Relaxed structures: P4/mcc TaTe4(100) on P-4m2 InGaSb2(100) [zincblende (110)]

2 cells of TaTe4(100) on 3 of InGaSb2(100), with [010] along [001]; the film is strained by −2.5% and −2.9% in the plane and +0.8% along its normal. The learned potential PET-MAD placed the film on the substrate, for up to three pairs of terminations. DFT then relaxed up to 6 Å on each side of the interface, with the rest of the substrate held and the rest of the film rigid, and the same atoms of each slab alone.

The interface (15 Ga, 15 In, 30 Sb, 8 Ta and 32 Te atoms), relaxed in r2SCAN+rVV10:
100
Lattice="0 6.3882 0 -13.3339 0 0 0 0 48" pbc="T T F"
Sb -8.892 1.559 7.256
Sb -4.447 1.559 7.256
Sb -0.003 1.559 7.256
Ga -11.115 2.757 8.117
Ga -6.67 2.757 8.117
Ga -2.225 2.757 8.117
In -13.331 0.079 9.689
In -8.887 0.079 9.689
In -4.442 0.079 9.689
Sb -11.112 4.736 9.85
Sb -6.668 4.736 9.85
Sb -2.223 4.736 9.85
Sb -8.889 1.708 12.017
Sb -4.445 1.708 12.017
Sb 0 1.708 12.017
Ga -11.112 3.194 12.017
Ga -6.667 3.194 12.017
Ga -2.222 3.194 12.017
In -8.889 0 14.239
In -4.445 0 14.239
In 0 0 14.239
Sb -11.112 4.681 14.239
Sb -6.667 4.681 14.239
Sb -2.222 4.681 14.239
Sb -8.889 1.708 16.462
Sb -4.445 1.708 16.462
Sb 0 1.708 16.462
Ga -11.112 3.194 16.462
Ga -6.667 3.194 16.462
Ga -2.222 3.194 16.462
In -8.889 0 18.684
In -4.445 0 18.684
In 0 0 18.684
Sb -11.112 4.681 18.684
Sb -6.667 4.681 18.684
Sb -2.222 4.681 18.684
Sb -8.889 1.708 20.907
Sb -4.445 1.708 20.907
Sb 0 1.708 20.907
Ga -11.112 3.194 20.907
Ga -6.667 3.194 20.907
Ga -2.222 3.194 20.907
Sb -11.131 4.681 23.102
Sb -6.654 4.68 23.103
Sb -2.227 4.676 23.139
In -8.892 6.351 23.104
In -4.441 0.022 23.155
In -0.013 0.021 23.153
Sb -8.896 1.67 25.31
Ga -11.035 3.243 25.343
Ga -6.757 3.241 25.345
Sb -13.307 1.781 25.357
Sb -4.485 1.778 25.363
Ga -2.229 3.239 25.414
In -13.232 6.062 27.19
In -4.566 6.058 27.199
In -8.903 6.314 27.52
Sb -11.019 4.447 27.688
Sb -6.784 4.447 27.689
Sb -2.229 4.598 27.695
Te -8.921 2.077 29.745
Te -12.338 0.792 29.889
Te -5.508 0.794 29.892
Te -2.259 2.035 29.879
Te -12.28 3.545 31.112
Te -5.567 3.546 31.119
Te -8.922 5.675 31.091
Te -2.259 5.714 31.194
Ta -10.598 1.41 32.069
Ta -7.249 1.411 32.073
Ta -3.902 1.433 32.18
Ta -0.612 1.432 32.175
Te -8.925 3.507 33.017
Te -12.24 5.705 33.098
Te -5.607 5.706 33.103
Te -2.255 3.521 33.163
Te -8.925 0.498 34.284
Te -12.224 2.363 34.309
Te -5.624 2.365 34.311
Te -2.255 0.472 34.358
Te -12.256 0.407 36.525
Te -5.589 0.407 36.525
Te -8.923 2.455 36.525
Te -2.256 2.455 36.525
Te -12.253 3.575 37.745
Te -5.587 3.575 37.745
Te -8.92 5.682 37.748
Te -2.253 5.682 37.748
Ta -10.584 1.437 38.66
Ta -7.251 1.438 38.66
Ta -3.917 1.437 38.66
Ta -0.584 1.438 38.66
Te -8.921 3.526 39.776
Te -2.254 3.526 39.776
Te -12.255 5.743 39.775
Te -5.588 5.743 39.775
Te -8.919 0.788 40.889
Te -2.252 0.788 40.889
Te -12.253 2.081 40.894
Te -5.586 2.081 40.894

The strained slab of P4/mcc TaTe4(100) alone (8 Ta and 32 Te atoms), relaxed in r2SCAN+rVV10:
40
Lattice="0 6.3882 0 -13.3339 0 0 0 0 24" pbc="T T F"
Te -12.268 0.77 6.449
Te -5.601 0.77 6.449
Te -8.935 2.041 6.449
Te -2.268 2.041 6.449
Te -12.268 3.495 7.612
Te -5.601 3.495 7.612
Te -8.935 5.705 7.611
Te -2.268 5.705 7.611
Ta -10.602 1.405 8.696
Ta -7.267 1.405 8.696
Ta -3.935 1.405 8.696
Ta -0.6 1.405 8.696
Te -8.935 3.54 9.633
Te -2.268 3.54 9.633
Te -12.269 5.658 9.634
Te -5.602 5.658 9.634
Te -8.936 0.441 10.861
Te -2.269 0.441 10.861
Te -12.269 2.367 10.863
Te -5.602 2.367 10.863
Te -12.278 0.38 13.046
Te -5.611 0.38 13.046
Te -8.946 2.428 13.046
Te -2.279 2.428 13.046
Te -12.276 3.548 14.266
Te -5.609 3.548 14.266
Te -8.942 5.655 14.27
Te -2.275 5.655 14.27
Ta -10.607 1.411 15.181
Ta -7.274 1.411 15.181
Ta -3.939 1.411 15.181
Ta -0.607 1.411 15.181
Te -8.944 3.5 16.297
Te -2.277 3.5 16.297
Te -12.277 5.716 16.296
Te -5.61 5.716 16.296
Te -8.941 0.761 17.41
Te -2.274 0.761 17.41
Te -12.275 2.054 17.416
Te -5.608 2.054 17.416

The interface (15 Ga, 15 In, 30 Sb, 8 Ta and 32 Te atoms), relaxed in r2SCAN+rVV10:
100
Lattice="0 6.3882 0 -13.3339 0 0 0 0 48" pbc="T T F"
Sb -11.119 4.46 7.387
Sb -6.674 4.46 7.387
Sb -2.229 4.46 7.387
In -8.896 5.939 8.137
In -4.452 5.939 8.137
In -0.007 5.939 8.137
Sb -13.331 1.752 9.829
Sb -8.886 1.752 9.829
Sb -4.441 1.752 9.829
Ga -11.106 3.246 9.769
Ga -6.662 3.246 9.769
Ga -2.217 3.246 9.769
In -8.889 0 12.046
In -4.445 0 12.046
In 0 0 12.046
Sb -11.112 4.681 12.046
Sb -6.667 4.681 12.046
Sb -2.222 4.681 12.046
Sb -8.889 1.708 14.269
Sb -4.445 1.708 14.269
Sb 0 1.708 14.269
Ga -11.112 3.194 14.269
Ga -6.667 3.194 14.269
Ga -2.222 3.194 14.269
In -8.889 0 16.491
In -4.445 0 16.491
In 0 0 16.491
Sb -11.112 4.681 16.491
Sb -6.667 4.681 16.491
Sb -2.222 4.681 16.491
Sb -8.889 1.708 18.713
Sb -4.445 1.708 18.713
Sb 0 1.708 18.713
Ga -11.112 3.194 18.713
Ga -6.667 3.194 18.713
Ga -2.222 3.194 18.713
In -8.889 0 20.936
In -4.445 0 20.936
In 0 0 20.936
Sb -11.112 4.681 20.936
Sb -6.667 4.681 20.936
Sb -2.222 4.681 20.936
Ga -6.668 3.133 23.1
Sb -8.912 1.693 23.163
Sb -4.425 1.693 23.163
Sb -0.001 1.674 23.209
Ga -11.126 3.192 23.151
Ga -2.21 3.192 23.151
Sb -6.67 4.663 25.251
In -8.834 0.022 25.425
In -4.505 0.022 25.425
Sb -11.085 4.692 25.361
Sb -2.254 4.692 25.361
In -0.002 6.379 25.506
Ga -10.963 2.852 27.289
Ga -2.38 2.852 27.29
Ga -6.671 3.195 27.452
Sb -8.736 1.503 27.804
Sb -4.606 1.503 27.804
Sb -0.004 1.652 27.802
Te -6.672 5.349 29.514
Te -10.137 4.2 29.676
Te -3.207 4.2 29.677
Te -0.005 5.448 29.717
Te -6.672 2.642 30.943
Te -10.029 0.532 30.971
Te -3.315 0.533 30.971
Te -0.005 2.699 31.1
Ta -8.371 4.759 31.888
Ta -4.974 4.759 31.888
Ta -11.707 4.813 32.021
Ta -1.637 4.813 32.021
Te -6.672 0.444 32.831
Te -9.994 2.699 32.941
Te -3.35 2.699 32.941
Te -0.005 0.499 33.035
Te -6.672 3.872 34.108
Te -9.967 5.73 34.14
Te -3.377 5.73 34.14
Te -0.005 3.85 34.204
Te -10.005 3.78 36.366
Te -3.338 3.78 36.366
Te -6.672 5.828 36.367
Te -0.005 5.828 36.367
Te -10.002 0.561 37.587
Te -3.336 0.561 37.587
Te -6.669 2.667 37.59
Te -0.002 2.667 37.59
Ta -11.667 4.811 38.501
Ta -8.333 4.811 38.501
Ta -5 4.811 38.501
Ta -1.666 4.811 38.501
Te -6.67 0.512 39.617
Te -0.003 0.512 39.617
Te -10.004 2.728 39.616
Te -3.337 2.728 39.616
Te -6.668 4.161 40.73
Te -0.001 4.161 40.73
Te -10.002 5.454 40.736
Te -3.335 5.454 40.736
